Relaxed structures from a DFT study of interstitial Zn at the Ga core of the 30° Shockley partial in GaAs (F-43m)

They can include metastable forms and reference structures, such as a clean host or a free molecule. Learned potentials proposed many of the starting structures, and made any amorphous part.

The defect in the perfect supercell (As288Ga288Zn, charge +2), relaxed in r2SCAN:
577
Lattice="20.8284 -19.6372 0 20.8284 19.6372 0 0 0 16.0337" pbc="T T T"
As 20.829 -17.182 0
Ga 23.144 -16.366 0.001
As 16.201 -13.909 0
As 23.141 -13.911 0
Ga 18.515 -13.09 0
Ga 25.453 -13.095 0.003
As 11.573 -10.638 0
As 18.514 -10.637 0
As 25.444 -10.639 0.003
Ga 13.887 -9.82 0
Ga 20.825 -9.817 0
Ga 27.742 -9.806 0.031
As 13.886 -7.366 0
As 20.827 -7.363 0
Ga 9.26 -6.549 0
Ga 16.199 -6.548 0
Ga 23.137 -6.542 0.001
Ga 30.069 -6.533 0.035
As 9.258 -4.094 0
As 16.199 -4.093 0
As 23.139 -4.089 0
As 37.031 -4.086 0.006
Ga 4.635 -3.273 0
Ga 11.572 -3.279 0
Ga 18.511 -3.275 0
Ga 25.448 -3.267 0.001
Ga 32.378 -3.244 0.033
As 4.63 -0.819 0
As 11.571 -0.823 0
As 18.513 -0.819 0
As 25.454 -0.815 0
As 32.398 -0.801 0.004
As 39.345 -0.816 0.001
Ga 0.005 0.002 0.001
Ga 6.945 -0.005 0
Ga 13.885 -0.011 0.001
Ga 20.826 -0.001 0
Ga 27.766 0.004 0.001
Ga 34.718 0.008 0.004
As 13.886 2.448 0.003
As 6.942 2.453 0
As 20.828 2.455 0
As 27.771 2.456 0
As 34.716 2.458 0
Ga 9.257 3.26 0.002
Ga 23.143 3.273 0
Ga 30.084 3.276 0.001
Ga 37.031 3.276 0.001
As 9.253 5.723 0.006
As 23.144 5.727 0
As 30.086 5.728 0
Ga 18.524 6.539 -0.001
Ga 25.46 6.546 0
Ga 32.401 6.546 0
As 11.567 8.994 0.008
As 25.459 9 0
Ga 27.775 9.818 0
As 13.888 12.28 0.005
As 20.837 12.275 0.004
As 27.773 12.271 0
Ga 23.155 13.094 0.002
As 23.146 15.547 0
Ga 18.527 16.37 0.002
Ga 13.953 9.762 0.13
Ga 19.673 -16.363 2.005
As 19.672 -13.91 2.004
As 26.611 -13.913 2.005
Ga 15.044 -13.091 2.004
Ga 21.984 -13.091 2.005
As 15.044 -10.637 2.004
As 21.981 -10.637 2.005
As 28.924 -10.643 2.008
Ga 10.416 -9.821 2.004
Ga 17.357 -9.819 2.004
Ga 24.29 -9.816 2.009
Ga 31.219 -9.798 2.033
As 10.415 -7.367 2.004
As 17.356 -7.365 2.004
As 24.297 -7.362 2.003
As 31.228 -7.356 2.023
Ga 12.729 -6.549 2.004
Ga 19.668 -6.545 2.004
Ga 26.605 -6.537 2.009
Ga 33.526 -6.532 2.032
As 5.787 -4.093 2.004
As 12.729 -4.094 2.004
As 19.669 -4.091 2.004
As 26.608 -4.087 2.005
As 33.561 -4.086 2.007
Ga 8.102 -3.277 2.004
Ga 15.042 -3.278 2.004
Ga 21.981 -3.271 2.004
Ga 28.918 -3.266 2.009
Ga 35.877 -3.262 2.011
As 1.16 -0.816 2.005
As 8.1 -0.822 2.005
As 15.043 -0.822 2.005
As 21.984 -0.816 2.004
As 28.927 -0.815 2.003
As 35.874 -0.814 2.005
Ga 3.475 -0.001 2.004
Ga 10.414 -0.01 2.004
Ga 17.355 -0.004 2.003
Ga 24.296 0.003 2.004
Ga 31.237 0.011 2.01
Ga 38.191 0.005 2.005
As 10.412 2.449 2.006
As 3.472 2.454 2.004
As 17.357 2.455 2.003
As 24.299 2.456 2.004
As 31.242 2.461 2.006
As 38.187 2.456 2.004
Ga 5.785 3.268 2.005
Ga 12.724 3.26 2.004
Ga 19.672 3.27 2.003
Ga 26.613 3.274 2.004
Ga 33.558 3.276 2.005
As 12.723 5.724 2.008
As 19.673 5.727 2.004
As 26.615 5.728 2.004
As 33.559 5.728 2.004
Ga 8.092 6.537 2.012
Ga 15.045 6.502 2.009
Ga 21.989 6.546 2.003
Ga 28.93 6.545 2.004
As 21.987 9 2.003
As 28.93 8.999 2.004
Ga 17.402 9.832 2.01
Ga 24.305 9.819 2.003
As 17.359 12.281 2.009
As 24.303 12.273 2.006
Ga 19.683 13.101 2.004
Ga 26.62 13.091 2.005
As 19.676 15.551 2.006
Ga 21.994 16.368 2.004
As 15.094 8.967 2.086
As 20.83 -17.181 4.008
Ga 23.144 -16.365 4.009
As 16.201 -13.909 4.008
As 23.142 -13.91 4.008
Ga 18.515 -13.091 4.008
Ga 25.453 -13.093 4.01
As 11.573 -10.638 4.008
As 18.514 -10.637 4.009
As 25.454 -10.638 4.008
Ga 13.887 -9.82 4.008
Ga 20.825 -9.817 4.01
Ga 27.762 -9.815 4.014
As 13.886 -7.366 4.008
As 20.826 -7.363 4.008
As 27.762 -7.362 4.011
Ga 9.259 -6.549 4.008
Ga 16.199 -6.547 4.008
Ga 23.137 -6.542 4.008
Ga 30.064 -6.53 4.029
As 9.258 -4.094 4.008
As 16.199 -4.092 4.009
As 23.139 -4.089 4.008
As 30.082 -4.083 4.011
As 37.032 -4.084 4.011
Ga 4.633 -3.274 4.008
Ga 11.572 -3.278 4.008
Ga 18.512 -3.274 4.008
Ga 25.449 -3.267 4.01
Ga 32.394 -3.265 4.014
As 4.629 -0.819 4.008
As 11.571 -0.822 4.009
As 18.513 -0.819 4.007
As 25.454 -0.815 4.008
As 32.401 -0.815 4.008
As 39.345 -0.814 4.009
Ga 0.005 0.003 4.009
Ga 6.944 -0.005 4.008
Ga 13.883 -0.006 4.008
Ga 20.826 0 4.008
Ga 27.766 0.004 4.008
Ga 34.715 0.006 4.01
As 6.941 2.451 4.009
As 13.884 2.453 4.008
As 20.828 2.455 4.008
As 27.77 2.457 4.008
As 34.716 2.457 4.008
Ga 9.253 3.264 4.01
Ga 16.2 3.26 4.01
Ga 23.142 3.273 4.008
Ga 30.084 3.276 4.01
Ga 37.031 3.275 4.009
As 9.253 5.722 4.011
As 16.205 5.719 4.016
As 23.143 5.728 4.008
As 30.086 5.728 4.009
Ga 11.561 6.537 4.013
Ga 18.519 6.543 4.008
Ga 25.459 6.546 4.008
Ga 32.401 6.546 4.008
As 11.567 8.995 4.011
As 18.526 8.999 4.017
As 25.459 8.999 4.007
Ga 13.867 9.832 4.037
Ga 20.842 9.822 4.011
Ga 27.774 9.818 4.008
As 13.889 12.28 4.011
As 20.83 12.275 4.009
As 27.773 12.272 4.009
Ga 16.205 13.105 4.014
Ga 23.148 13.094 4.008
As 23.145 15.547 4.009
Ga 18.522 16.372 4.01
Ga 19.674 -16.362 6.013
As 19.672 -13.909 6.013
As 26.611 -13.912 6.013
Ga 15.044 -13.091 6.013
Ga 21.985 -13.091 6.013
As 15.043 -10.638 6.013
As 21.985 -10.637 6.013
As 28.923 -10.64 6.013
Ga 10.416 -9.82 6.013
Ga 17.356 -9.819 6.013
Ga 24.296 -9.817 6.013
Ga 31.226 -9.814 6.013
As 10.415 -7.366 6.013
As 17.357 -7.365 6.013
As 24.293 -7.363 6.013
As 31.241 -7.362 6.013
Ga 12.729 -6.549 6.012
Ga 19.669 -6.545 6.013
Ga 26.599 -6.54 6.013
Ga 33.548 -6.531 6.013
As 5.787 -4.092 6.013
As 12.728 -4.094 6.012
As 19.669 -4.09 6.013
As 26.61 -4.088 6.013
As 33.559 -4.084 6.013
Ga 8.102 -3.277 6.013
Ga 15.041 -3.276 6.012
Ga 21.981 -3.271 6.013
Ga 28.919 -3.261 6.013
Ga 35.873 -3.263 6.013
As 1.159 -0.817 6.013
As 8.1 -0.821 6.012
As 15.041 -0.819 6.012
As 21.983 -0.816 6.012
As 28.926 -0.812 6.013
As 35.874 -0.813 6.013
Ga 3.474 -0.001 6.013
Ga 10.413 -0.008 6.012
Ga 17.356 -0.008 6.012
Ga 24.296 0.003 6.013
Ga 31.241 0.004 6.013
Ga 38.189 0.005 6.013
As 17.359 2.449 6.012
As 3.471 2.454 6.013
As 10.412 2.45 6.012
As 24.298 2.457 6.012
As 31.244 2.456 6.013
As 38.188 2.457 6.013
Ga 5.784 3.269 6.013
Ga 12.725 3.264 6.012
Ga 19.672 3.27 6.012
Ga 26.613 3.274 6.013
Ga 33.558 3.275 6.013
As 12.726 5.723 6.012
As 19.673 5.727 6.012
As 26.614 5.727 6.012
As 33.559 5.727 6.013
Ga 8.092 6.542 6.013
Ga 15.037 6.538 6.012
Ga 21.99 6.546 6.012
Ga 28.929 6.547 6.012
As 15.049 8.997 6.012
As 21.993 9 6.013
As 28.929 9 6.012
Ga 17.363 9.827 6.012
Ga 24.309 9.82 6.013
As 17.36 12.278 6.013
As 24.301 12.274 6.013
Ga 19.678 13.098 6.013
Ga 26.617 13.091 6.012
As 19.675 15.55 6.013
Ga 21.992 16.368 6.013
As 20.83 -17.181 8.017
Ga 23.144 -16.365 8.017
As 16.201 -13.909 8.017
As 23.142 -13.91 8.017
Ga 18.515 -13.091 8.017
Ga 25.453 -13.093 8.015
As 11.573 -10.638 8.017
As 18.514 -10.637 8.016
As 25.455 -10.638 8.018
Ga 13.887 -9.82 8.017
Ga 20.825 -9.817 8.015
Ga 27.763 -9.815 8.012
As 13.886 -7.366 8.017
As 20.826 -7.363 8.017
As 27.762 -7.362 8.015
Ga 9.259 -6.549 8.016
Ga 16.199 -6.548 8.016
Ga 23.137 -6.542 8.017
Ga 30.064 -6.531 7.998
As 9.258 -4.094 8.017
As 16.199 -4.092 8.016
As 23.139 -4.089 8.017
As 30.082 -4.083 8.015
As 37.032 -4.085 8.015
Ga 4.633 -3.274 8.017
Ga 11.572 -3.279 8.017
Ga 18.512 -3.274 8.017
Ga 25.449 -3.267 8.015
Ga 32.394 -3.265 8.012
As 4.629 -0.819 8.017
As 11.571 -0.822 8.016
As 18.513 -0.819 8.017
As 25.454 -0.815 8.017
As 32.401 -0.815 8.018
As 39.345 -0.814 8.016
Ga 0.005 0.003 8.017
Ga 6.944 -0.005 8.016
Ga 13.883 -0.007 8.017
Ga 20.826 0 8.017
Ga 27.766 0.004 8.017
Ga 34.715 0.006 8.015
As 6.941 2.451 8.016
As 13.884 2.453 8.016
As 20.828 2.455 8.017
As 27.77 2.456 8.017
As 34.716 2.457 8.017
Ga 9.254 3.264 8.015
Ga 16.2 3.26 8.014
Ga 23.142 3.273 8.017
Ga 30.084 3.276 8.015
Ga 37.031 3.275 8.017
As 9.253 5.722 8.014
As 16.205 5.718 8.008
As 23.143 5.728 8.017
As 30.086 5.729 8.016
Ga 11.561 6.537 8.011
Ga 18.52 6.542 8.016
Ga 25.459 6.546 8.017
Ga 32.401 6.546 8.016
As 11.567 8.995 8.014
As 18.526 8.999 8.008
As 25.459 8.999 8.018
Ga 13.868 9.831 7.986
Ga 20.842 9.822 8.014
Ga 27.774 9.818 8.017
As 13.889 12.28 8.016
As 20.83 12.275 8.016
As 27.773 12.272 8.016
Ga 16.205 13.104 8.012
Ga 23.148 13.094 8.017
As 23.145 15.547 8.016
Ga 18.522 16.372 8.015
As 15.095 8.965 9.937
Ga 19.674 -16.363 10.02
As 19.672 -13.909 10.021
As 26.611 -13.912 10.02
Ga 15.044 -13.091 10.021
Ga 21.984 -13.091 10.02
As 15.044 -10.637 10.021
As 21.981 -10.637 10.02
As 28.926 -10.642 10.018
Ga 10.416 -9.821 10.021
Ga 17.357 -9.819 10.021
Ga 24.29 -9.816 10.016
Ga 31.222 -9.798 9.994
As 10.415 -7.366 10.021
As 17.356 -7.365 10.021
As 24.297 -7.362 10.022
As 31.228 -7.356 10.003
Ga 12.729 -6.549 10.021
Ga 19.668 -6.545 10.021
Ga 26.605 -6.537 10.017
Ga 33.527 -6.534 9.995
As 5.787 -4.093 10.021
As 12.729 -4.094 10.021
As 19.669 -4.091 10.021
As 26.609 -4.087 10.021
As 33.561 -4.087 10.019
Ga 8.102 -3.277 10.021
Ga 15.042 -3.278 10.02
Ga 21.981 -3.271 10.02
Ga 28.917 -3.266 10.016
Ga 35.877 -3.262 10.014
As 1.16 -0.817 10.021
As 8.1 -0.822 10.02
As 15.043 -0.822 10.019
As 21.983 -0.817 10.021
As 28.927 -0.815 10.022
As 35.874 -0.814 10.02
Ga 3.475 -0.001 10.021
Ga 10.414 -0.01 10.021
Ga 17.355 -0.004 10.021
Ga 24.296 0.002 10.021
Ga 31.237 0.011 10.015
Ga 38.19 0.005 10.02
As 10.412 2.448 10.019
As 3.472 2.454 10.021
As 17.357 2.454 10.021
As 24.299 2.456 10.021
As 31.242 2.461 10.019
As 38.187 2.456 10.021
Ga 5.785 3.268 10.02
Ga 12.724 3.258 10.021
Ga 19.672 3.269 10.021
Ga 26.613 3.274 10.021
Ga 33.558 3.276 10.02
As 12.723 5.723 10.015
As 19.673 5.727 10.02
As 26.615 5.728 10.021
As 33.558 5.728 10.021
Ga 8.092 6.537 10.013
Ga 15.045 6.5 10.014
Ga 21.99 6.546 10.021
Ga 28.93 6.545 10.021
As 21.987 9 10.021
As 28.93 8.999 10.021
Ga 17.402 9.832 10.015
Ga 24.305 9.819 10.022
As 17.359 12.28 10.017
As 24.303 12.273 10.019
Ga 19.684 13.101 10.021
Ga 26.619 13.09 10.02
As 19.676 15.551 10.019
Ga 21.994 16.368 10.021
Ga 13.956 9.76 11.893
As 20.829 -17.182 12.025
Ga 23.144 -16.366 12.024
As 16.201 -13.909 12.025
As 23.141 -13.91 12.025
Ga 18.515 -13.09 12.025
Ga 25.453 -13.095 12.022
As 11.573 -10.638 12.025
As 18.514 -10.637 12.025
As 25.444 -10.639 12.022
Ga 13.887 -9.82 12.025
Ga 20.825 -9.817 12.025
Ga 27.743 -9.806 11.994
As 13.886 -7.366 12.025
As 20.827 -7.363 12.025
As 27.765 -7.358 12.028
Ga 9.26 -6.549 12.025
Ga 16.199 -6.548 12.025
Ga 23.137 -6.542 12.024
Ga 30.07 -6.533 11.99
As 9.258 -4.094 12.025
As 16.199 -4.093 12.025
As 23.139 -4.089 12.025
As 30.079 -4.086 12.028
As 37.032 -4.086 12.02
Ga 4.635 -3.273 12.025
Ga 11.572 -3.28 12.025
Ga 18.512 -3.275 12.025
Ga 25.449 -3.267 12.024
Ga 32.378 -3.244 11.992
As 4.63 -0.819 12.025
As 11.571 -0.823 12.025
As 18.513 -0.819 12.025
As 25.454 -0.815 12.025
As 32.398 -0.8 12.021
As 39.345 -0.815 12.024
Ga 0.006 0.002 12.024
Ga 6.945 -0.005 12.024
Ga 13.886 -0.012 12.023
Ga 20.826 -0.001 12.025
Ga 27.766 0.004 12.024
Ga 34.718 0.008 12.021
As 13.887 2.447 12.022
As 6.942 2.452 12.024
As 20.829 2.455 12.025
As 27.771 2.456 12.025
As 34.716 2.458 12.025
Ga 9.257 3.259 12.023
Ga 16.2 3.261 12.027
Ga 23.143 3.273 12.025
Ga 30.084 3.276 12.025
Ga 37.031 3.276 12.024
As 9.253 5.723 12.019
As 16.205 5.725 12.026
As 23.144 5.727 12.025
As 30.086 5.728 12.025
Ga 11.572 6.502 12.031
Ga 18.524 6.539 12.026
Ga 25.46 6.546 12.025
Ga 32.401 6.546 12.025
As 11.568 8.993 12.017
As 18.519 8.996 12.027
As 25.459 9 12.025
Ga 20.841 9.822 12.028
Ga 27.775 9.818 12.025
As 13.889 12.279 12.021
As 20.836 12.274 12.022
As 27.773 12.272 12.025
Ga 16.242 13.105 12.035
Ga 23.155 13.094 12.023
As 23.146 15.547 12.025
Ga 18.528 16.371 12.023
Ga 19.676 -16.361 14.029
As 19.673 -13.908 14.029
As 26.603 -13.918 14.029
Ga 15.044 -13.091 14.029
Ga 21.986 -13.09 14.029
As 28.836 -10.669 14.03
As 15.043 -10.638 14.029
As 21.983 -10.636 14.029
Ga 31.101 -9.871 14.028
Ga 10.416 -9.821 14.029
Ga 17.356 -9.819 14.029
Ga 24.292 -9.814 14.029
As 10.415 -7.367 14.029
As 17.356 -7.365 14.029
As 24.295 -7.362 14.03
As 31.237 -7.356 14.03
Ga 12.729 -6.55 14.029
Ga 19.668 -6.545 14.029
Ga 26.6 -6.535 14.03
Ga 33.553 -6.371 14.032
As 5.787 -4.093 14.029
As 12.729 -4.095 14.029
As 19.669 -4.091 14.029
As 26.608 -4.086 14.03
As 33.558 -3.974 14.029
Ga 8.102 -3.278 14.029
Ga 15.042 -3.278 14.029
Ga 21.981 -3.271 14.029
Ga 28.914 -3.263 14.029
Ga 35.913 -3.244 14.029
As 1.16 -0.816 14.029
As 8.099 -0.823 14.029
As 15.042 -0.821 14.029
As 21.984 -0.817 14.029
As 28.926 -0.814 14.029
As 35.878 -0.8 14.029
Ga 3.475 -0.002 14.029
Ga 10.413 -0.013 14.029
Ga 17.356 -0.007 14.029
Ga 24.296 0.003 14.03
Ga 31.236 0.008 14.03
Ga 38.197 0.011 14.029
As 10.409 2.446 14.029
As 3.47 2.452 14.029
As 17.359 2.451 14.029
As 24.299 2.456 14.029
As 31.242 2.458 14.029
As 38.189 2.461 14.029
Ga 12.726 3.236 14.029
Ga 5.783 3.263 14.029
Ga 19.674 3.268 14.029
Ga 26.613 3.274 14.029
Ga 33.558 3.275 14.03
As 12.725 5.7 14.029
As 19.675 5.725 14.029
As 26.615 5.727 14.029
As 33.558 5.728 14.029
Ga 8.091 6.503 14.029
Ga 15.03 6.505 14.028
Ga 21.992 6.545 14.029
Ga 28.93 6.546 14.029
As 15.047 8.996 14.029
As 21.991 8.999 14.029
As 28.93 8.999 14.029
Ga 17.391 9.841 14.028
Ga 24.308 9.82 14.029
Zn 12.741 10.66 14.023
As 17.383 12.283 14.03
As 24.303 12.273 14.029
Ga 19.707 13.105 14.03
Ga 26.62 13.09 14.029
As 19.678 15.553 14.03
Ga 21.996 16.37 14.029
As 27.765 -7.358 16.031
As 30.079 -4.086 16.031
Ga 16.2 3.262 16.031
As 16.205 5.726 16.031
Ga 11.572 6.505 16.026
As 18.519 8.996 16.031
Ga 20.84 9.822 16.031
Ga 16.24 13.104 16.025
